Relaxed surfaces of BaAu4In4 (P42/nmc)

Miller indices refer to the conventional cell with roughly a = 7.0 Å, c = 9.4 Å. A slab's termination, or an adsorbate's site, needn't be the most stable one. Unless it was free, the lattice is the bulk crystal's, which may come from another functional.

A (110) slab (24 Au, 6 Ba and 24 In atoms), relaxed in r2SCAN with the first 18 atoms held:
54
Lattice="9.2942 0 0 0 9.7657 0 0 0 28.4802" pbc="T T F"
Au 8.555 0.984 12.783
Au 5.387 3.899 12.783
Au 0.74 5.867 12.783
Au 3.907 8.781 12.783
In 5.79 1.166 12.965
In 8.151 3.716 12.965
In 3.504 6.049 12.965
In 1.143 8.599 12.965
Ba 2.324 2.441 14.24
Ba 6.971 7.324 14.24
In 8.151 1.166 15.515
In 5.79 3.716 15.515
In 1.143 6.049 15.515
In 3.504 8.599 15.515
Au 5.387 0.984 15.697
Au 8.555 3.899 15.697
Au 3.907 5.867 15.697
Au 0.74 8.781 15.697
In 3.459 1.286 7.913
In 1.188 3.596 7.913
In 5.835 6.169 7.913
In 8.106 8.479 7.913
Au 0.668 0.765 8.038
Au 3.979 4.118 8.038
Au 8.627 5.647 8.038
Au 5.315 9.001 8.038
Ba 6.971 2.441 9.333
Ba 2.324 7.324 9.333
Au 3.945 0.958 10.738
In 1.188 1.195 10.692
In 3.459 3.688 10.692
Au 0.702 3.924 10.738
Au 5.349 5.841 10.738
In 8.106 6.078 10.692
In 5.836 8.571 10.692
Au 8.592 8.807 10.738
Au 0.702 0.958 17.742
Au 3.945 3.924 17.742
Au 8.592 5.841 17.742
Au 5.349 8.807 17.742
In 3.459 1.195 17.788
In 1.188 3.688 17.788
In 5.836 6.078 17.788
In 8.106 8.571 17.788
Ba 6.971 2.441 19.147
Ba 2.324 7.324 19.147
Au 3.979 0.765 20.442
Au 0.668 4.118 20.442
Au 5.315 5.647 20.442
Au 8.627 9.001 20.442
In 1.188 1.286 20.567
In 3.459 3.596 20.567
In 8.106 6.169 20.567
In 5.835 8.479 20.567

A (110) slab (24 Au, 6 Ba and 24 In atoms), relaxed in r2SCAN with the first 20 atoms held:
54
Lattice="9.2942 0 0 0 9.7657 0 0 0 30.4485" pbc="T T F"
Ba 2.324 2.441 12.783
Ba 6.971 7.324 12.783
In 8.151 1.166 14.058
In 5.79 3.716 14.058
In 1.143 6.049 14.058
In 3.504 8.599 14.058
Au 5.387 0.984 14.24
Au 8.555 3.899 14.24
Au 3.907 5.867 14.24
Au 0.74 8.781 14.24
Au 0.74 0.984 16.208
Au 3.907 3.899 16.208
Au 8.555 5.867 16.208
Au 5.387 8.781 16.208
In 3.504 1.166 16.391
In 1.143 3.716 16.391
In 5.79 6.049 16.391
In 8.151 8.599 16.391
Ba 6.971 2.441 17.666
Ba 2.324 7.324 17.666
Ba 2.324 7.324 8.406
In 1.047 1.219 8.978
In 3.6 3.664 8.978
In 8.073 5.975 9.014
In 5.869 8.674 9.014
Au 3.8 0.928 9.312
Au 0.847 3.954 9.312
Au 5.33 5.954 9.377
Au 8.611 8.695 9.377
Au 8.619 1.03 11.291
Au 5.322 3.853 11.291
Au 0.681 5.912 11.294
Au 3.966 8.737 11.294
In 5.822 1.137 11.452
In 8.119 3.745 11.452
In 3.48 5.991 11.558
In 1.167 8.658 11.558
In 8.127 5.991 18.891
In 5.814 8.658 18.891
In 1.175 1.137 18.997
In 3.472 3.745 18.997
Au 3.972 1.03 19.157
Au 0.675 3.853 19.157
Au 5.328 5.912 19.154
Au 8.613 8.737 19.154
Au 8.447 0.928 21.137
Au 5.494 3.954 21.137
Au 0.683 5.954 21.071
Au 3.964 8.695 21.071
In 3.425 5.975 21.435
In 1.222 8.674 21.435
In 5.694 1.219 21.471
In 8.247 3.664 21.471
Ba 6.971 7.324 22.043

A (211) slab (32 Au, 8 Ba and 32 In atoms), relaxed in r2SCAN with the first 32 atoms held:
72
Lattice="11.5787 0 0 -3.3421 13.0607 0 0 0 26.7722" pbc="T T F"
Au -0.436 3.749 11.137
In -1.783 10.211 11.484
In 6.497 0.385 11.593
In 5.678 3.762 11.614
Au 3.682 10.633 11.705
Au 4.996 6.536 11.83
Ba 8.684 6.389 11.921
Ba 7.013 12.92 11.921
Au -0.878 12.773 12.012
Au 0.436 8.676 12.136
In 1.783 2.486 12.228
In 0.963 5.863 12.249
In 5.901 9.098 12.358
Au 7.896 2.499 12.704
Au 3.336 4.639 13.011
In 1.187 11.198 12.993
In 10.392 3.406 13.779
Au 8.243 9.965 13.761
Au 3.682 12.105 14.068
In 5.678 5.506 14.414
In -0.963 8.741 14.523
In -1.783 12.118 14.544
Au -0.436 5.928 14.636
Au 0.878 1.831 14.76
Ba 4.566 1.684 14.851
Au 6.583 8.068 14.943
Ba 2.895 8.215 14.851
Au 7.896 3.971 15.067
In 8.424 1.158 15.179
In 5.901 10.842 15.158
In 1.783 4.393 15.289
Au 0.436 10.855 15.635
In 10.53 0.161 8.01
Au 3.462 8.449 8.461
In 5.921 2.003 8.56
Au -0.088 2.692 8.618
In -1.526 8.949 8.571
Au 8.517 6.708 8.714
In -0.653 5.437 8.757
Au -2.467 11.559 9.117
Au 8.007 0.224 9.208
In 1.948 0.989 9.17
Au 6.77 4.599 9.203
Ba 2.994 4.706 9.209
In 5.822 7.25 9.18
Au 0.875 7.715 9.173
In 5.097 10.573 9.195
Ba 1.283 11.312 9.217
In 8.776 2.827 9.974
Au 7.472 9.387 9.996
Au 4.142 1.602 10.725
In 2.893 8.089 11.103
In 8.686 6.515 15.669
Au 7.436 13.001 16.047
Au 4.106 5.217 16.776
In 2.803 11.777 16.798
In 1.395 0.555 17.602
Au 6.914 1.32 17.565
Ba 10.296 3.292 17.555
In 6.482 4.031 17.577
Au -0.875 6.889 17.599
In 5.756 7.354 17.592
Ba 8.584 9.898 17.564
Au 4.809 10.005 17.569
Au 2.467 3.045 17.655
In 0.653 9.167 18.015
Au 3.061 7.896 18.058
In 1.526 5.655 18.202
Au 0.088 11.912 18.154
In 5.658 12.601 18.212
Au 8.117 6.155 18.312
In 4.391 1.382 18.763

A (001) slab (32 Au, 8 Ba and 32 In atoms), relaxed in r2SCAN with the first 38 atoms held:
72
Lattice="6.9054 0 0 0 13.8108 0 0 0 34.3884" pbc="T T F"
Ba 1.726 1.726 12.547
Ba 1.726 8.632 12.547
In 0.077 5.179 13.727
In 3.376 5.179 13.727
In 0.077 12.084 13.727
In 3.376 12.084 13.727
Au 5.179 0.334 14.131
Au 5.179 3.118 14.131
Au 5.179 7.24 14.131
Au 5.179 10.024 14.131
Au 1.726 3.787 15.61
Au 1.726 6.571 15.61
Au 1.726 10.693 15.61
Au 1.726 13.476 15.61
In 3.529 1.726 16.014
In 6.829 1.726 16.014
In 3.529 8.632 16.014
In 6.829 8.632 16.014
Ba 5.179 5.179 17.194
Ba 5.179 12.084 17.194
In 1.726 3.529 18.374
In 1.726 6.829 18.374
In 1.726 10.435 18.374
In 1.726 13.734 18.374
Au 3.787 1.726 18.778
Au 6.571 1.726 18.778
Au 3.787 8.632 18.778
Au 6.571 8.632 18.778
Au 0.334 5.179 20.257
Au 3.118 5.179 20.257
Au 0.334 12.084 20.257
Au 3.118 12.084 20.257
In 5.179 0.077 20.661
In 5.179 3.376 20.661
In 5.179 6.982 20.661
In 5.179 10.281 20.661
Ba 1.726 1.726 21.841
Ba 1.726 8.632 21.841
Ba 5.179 12.084 8.233
In 1.726 10.555 8.704
In 1.726 13.614 8.704
In 1.726 3.414 9.198
In 1.726 6.944 9.198
Au 3.723 1.502 9.548
Au 6.635 1.502 9.548
Au 3.723 8.856 9.548
Au 6.635 8.856 9.548
Au 0.339 5.179 10.975
Au 3.114 5.179 10.975
Au 0.376 12.084 10.956
Au 3.077 12.084 10.956
In 5.179 3.359 11.214
In 5.179 6.999 11.214
In 5.179 0.029 11.438
In 5.179 10.329 11.438
In 0.168 5.179 23.035
In 3.285 5.179 23.035
In 3.46 12.084 23.093
In 6.898 12.084 23.093
Au 5.179 0.418 23.398
Au 5.179 3.173 23.411
Au 5.179 7.185 23.411
Au 5.179 9.94 23.398
Au 1.726 10.475 24.605
Au 1.726 13.694 24.605
Au 1.726 3.776 25.07
Au 1.726 6.582 25.07
In 3.595 1.761 25.447
In 6.763 1.761 25.447
In 3.595 8.597 25.447
In 6.763 8.597 25.447
Ba 5.179 5.179 26.167

A (210) slab (32 Au, 8 Ba and 32 In atoms), relaxed in r2SCAN with the first 24 atoms held:
72
Lattice="9.2942 0 0 0 15.4409 0 0 0 28.0841" pbc="T T F"
Au 0.74 10.958 12.025
Au 3.907 5.703 12.348
In 1.143 5.473 12.464
In 8.151 13.056 12.532
Au 5.387 12.826 12.648
Au 8.555 7.571 12.971
In 5.79 7.686 13.201
In 5.79 0.034 13.339
Ba 6.971 3.86 13.27
Au 8.555 0.15 13.569
Au 5.387 10.336 13.892
In 8.151 10.105 14.008
In 1.143 2.248 14.076
Au 3.907 2.017 14.192
Au 0.74 12.203 14.515
In 3.504 12.318 14.746
Ba 2.324 8.493 14.814
In 3.504 4.667 14.883
Au 0.74 4.782 15.113
Au 3.907 14.968 15.437
In 8.151 6.88 15.62
In 1.143 14.737 15.552
Au 5.387 6.649 15.736
Au 8.555 1.395 16.059
In 1.051 15.418 8.301
In 3.81 2.253 8.537
In 3.496 9.683 8.521
Au 1.109 2.733 8.635
Au 0.791 9.066 8.729
Au 3.708 14.991 8.906
Ba 2.592 5.771 8.964
In 1.115 11.775 9.266
In 8.264 4.246 9.526
Au 3.837 12.287 9.479
Au 8.752 13.815 9.866
Au 5.563 3.889 9.994
Au 8.767 6.952 9.952
In 6.013 13.908 10.081
In 6.125 6.522 10.295
Ba 7.05 10.21 10.293
Au 5.39 1.158 10.806
In 8.142 0.915 10.869
Au 4.125 8.267 10.901
In 1.409 8.407 11.33
Au 0.63 2.935 11.426
In 3.415 3.036 11.69
In 3.509 10.844 11.815
Ba 2.355 14.708 11.942
Ba 6.939 13.086 16.142
In 5.785 1.509 16.27
In 5.879 9.317 16.394
Au 8.664 9.418 16.658
In 7.885 3.946 16.754
Au 5.169 4.086 17.183
In 1.153 11.438 17.215
Au 3.905 11.195 17.278
Ba 2.245 2.143 17.791
In 3.169 5.83 17.789
In 3.281 13.886 18.003
Au 0.528 5.401 18.132
Au 3.731 8.464 18.091
Au 0.542 13.979 18.218
Au 5.457 0.065 18.605
In 1.03 8.107 18.559
In 8.179 0.578 18.818
Ba 6.702 6.581 19.12
Au 5.586 12.802 19.178
Au 8.504 3.287 19.355
Au 8.185 9.62 19.45
In 5.484 10.1 19.547
In 5.798 2.67 19.563
In 8.243 12.375 19.783

A (111) slab (48 Au, 12 Ba and 48 In atoms), relaxed in r2SCAN with the first 42 atoms held:
108
Lattice="11.5787 0 0 3.3421 17.7097 0 0 0 28.7678" pbc="T T F"
Au 4.608 1.058 12.088
Au 12.069 9.913 12.088
Ba 8.296 1.166 12.223
Ba 4.178 10.021 12.223
Au 10.755 3.916 12.357
Au 6.636 12.771 12.357
In 0.575 1.554 12.706
In 8.036 10.409 12.706
In 5.289 3.747 12.802
Au 3.736 6.037 12.776
In 12.75 12.601 12.802
Au 11.197 14.892 12.776
Au 2.948 2.456 13.831
In 1.395 4.747 13.804
Au 10.408 11.311 13.831
In 8.855 13.602 13.804
In 6.109 6.94 13.9
In 13.569 15.795 13.9
Au 7.508 4.577 14.249
Au 3.39 13.432 14.249
Ba 9.967 7.328 14.384
Ba 5.849 16.183 14.384
Au 2.076 7.436 14.519
Au 9.537 16.291 14.519
Au 10.755 0.702 14.937
In 5.289 1.174 14.868
Au 6.636 9.557 14.937
In 12.75 10.028 14.868
In 10.003 3.366 14.964
In 5.885 12.221 14.964
Au 7.508 2.407 15.992
In 4.141 8.598 15.965
Au 3.39 11.261 15.992
In 11.602 17.452 15.965
In 1.395 1.935 16.061
In 8.855 10.79 16.061
Au 12.069 4.527 16.411
Au 7.95 13.382 16.411
Ba 4.178 4.636 16.545
Ba 11.638 13.49 16.545
Au 6.636 7.386 16.68
Au 14.097 16.241 16.68
In 12.305 7.352 8.331
In 8.145 16.039 8.261
In 9.779 0 8.421
Au 3.021 0.5 8.417
Ba 4.205 15.216 8.352
Au 10.574 9.606 8.579
In 5.854 8.925 8.722
Au 8.114 2.056 9.115
Au 4.084 11.091 9.054
In 5.443 1.355 9.384
In 13.034 10.32 9.44
Au 10.57 16.83 9.409
Au 0.532 1.039 9.522
In 10.492 3.268 9.546
Au 3.23 8.081 9.483
In 6.472 12.239 9.476
Au 8.113 10.082 9.762
Au 13.798 12.892 10.11
Ba 2.552 3.771 10.203
Au 6.304 3.872 10.189
Ba 10.08 12.756 10.179
Au 11.166 5.824 10.349
In 5.264 6.392 10.432
Au 6.875 14.788 10.413
In 12.683 15.365 10.481
In 10.014 8.301 10.917
In 5.895 17.341 10.979
In 8.337 5.208 11.558
In 1.515 7.374 11.649
Au 7.331 7.869 11.591
In 8.945 16.218 11.64
Au 3.23 16.756 11.594
In 4.203 14.047 11.713
In 7.943 4.975 17.122
In 3.813 13.831 17.133
In 8.56 16.062 17.066
Au 3.777 0.847 17.193
In 12.615 7.219 17.189
Au 11.248 9.715 17.168
In 9.17 7.962 17.831
In 4.943 16.882 17.779
In 6.234 1.572 18.307
In 2.11 10.332 18.321
Au 10.369 5.508 18.4
Au 6.242 14.47 18.381
Ba 9.99 1.848 18.562
Au 3.34 7.907 18.579
Ba 5.772 10.783 18.584
Au 10.748 16.829 18.651
Au 9.098 10.579 18.996
In 1.123 4.284 19.224
Au 1.799 1.614 19.258
Au 6.381 4.165 19.333
Au 13.79 12.957 19.321
In 8.518 13.227 19.274
In 13.239 15.784 19.349
In 5.798 6.952 19.359
Au 3.565 5.34 19.65
Au 10.972 14.244 19.703
In 11.437 11.504 20.081
Au 7.9 8.415 20.214
In 4.103 2.736 20.321
Au 3.879 17.087 20.303
Ba 7.626 16.831 20.404
In 8.537 5.646 20.468
In 4.381 14.323 20.458

A (103) slab (32 Au, 8 Ba and 32 In atoms), relaxed in r2SCAN with the first 30 atoms held:
72
Lattice="6.9054 0 0 0 22.7055 0 0 0 26.429" pbc="T T F"
In 5.179 18.845 11.4
In 0.077 1.761 11.465
In 3.376 1.761 11.465
Ba 5.179 9.481 11.801
Au 3.787 13.279 11.833
Au 6.571 13.279 11.833
Au 0.334 17.035 11.769
Au 3.118 17.035 11.769
Ba 1.726 20.834 11.801
In 3.529 5.848 12.138
In 6.829 5.848 12.138
In 1.726 11.469 12.203
Au 1.726 3.802 12.613
Au 5.179 0.046 12.677
In 5.179 15.555 12.876
In 1.726 8.459 13.553
Au 1.726 1.262 13.752
Au 5.179 20.212 13.816
In 5.179 12.545 14.226
In 0.077 18.167 14.291
In 3.376 18.167 14.291
Ba 5.179 3.18 14.628
Au 0.334 10.735 14.596
Au 3.118 10.735 14.596
Ba 1.726 14.533 14.628
Au 3.787 6.979 14.66
Au 6.571 6.979 14.66
In 1.726 5.169 15.029
In 3.529 22.253 14.964
In 6.829 22.253 14.964
In 1.726 21.02 8.041
Au 1.726 14.548 8.37
In 5.179 2.273 8.521
In 0.124 8.099 8.611
In 3.329 8.099 8.611
Au 5.179 10.206 8.593
Au 0.369 0.56 9.023
Au 3.084 0.56 9.023
In 1.726 17.332 8.985
In 0.018 12.336 9.105
In 3.435 12.336 9.105
Ba 5.179 15.755 9.1
Ba 1.726 4.252 9.197
Au 3.632 19.312 9.154
Au 6.726 19.312 9.154
Au 5.179 6.426 9.801
Au 1.726 10.211 9.766
In 5.179 21.667 9.852
Au 5.179 3.843 10.87
Au 1.726 7.623 10.944
In 1.726 14.787 11.029
In 5.179 9.227 15.4
Au 5.179 16.391 15.485
Au 1.726 20.171 15.559
In 1.726 2.347 16.577
Au 1.726 17.588 16.628
Au 5.179 13.803 16.663
Ba 5.179 19.762 17.232
Au 0.18 4.702 17.275
Au 3.273 4.702 17.275
Ba 1.726 8.259 17.329
In 3.471 11.678 17.324
In 6.888 11.678 17.324
Au 3.822 0.749 17.406
Au 6.536 0.749 17.406
In 5.179 6.682 17.444
Au 1.726 13.808 17.836
In 3.577 15.915 17.818
In 6.781 15.915 17.818
In 1.726 21.742 17.908
Au 5.179 9.466 18.059
In 5.179 2.994 18.388
